Relaxed crystal structures

MgV4O10 (P-1), relaxed in r2SCAN+U:
{"group": "P-1", "cell": {"a": 4.946, "b": 5.268, "c": 7.766, "alpha": 101.8, "beta": 108.23, "gamma": 99.89}, "sites": [["Mg", "1a", 0, 0, 0], ["V", "2i", 0.1553, 0.5965, 0.2072], ["V", "2i", 0.3328, 0.7756, 0.6814], ["O", "2i", 0.057, 0.7481, 0.7789], ["O", "2i", 0.1462, 0.354, 0.9536], ["O", "2i", 0.1866, 0.7742, 0.4499], ["O", "2i", 0.388, 0.9419, 0.1872], ["O", "2i", 0.4772, 0.5123, 0.6943]]}
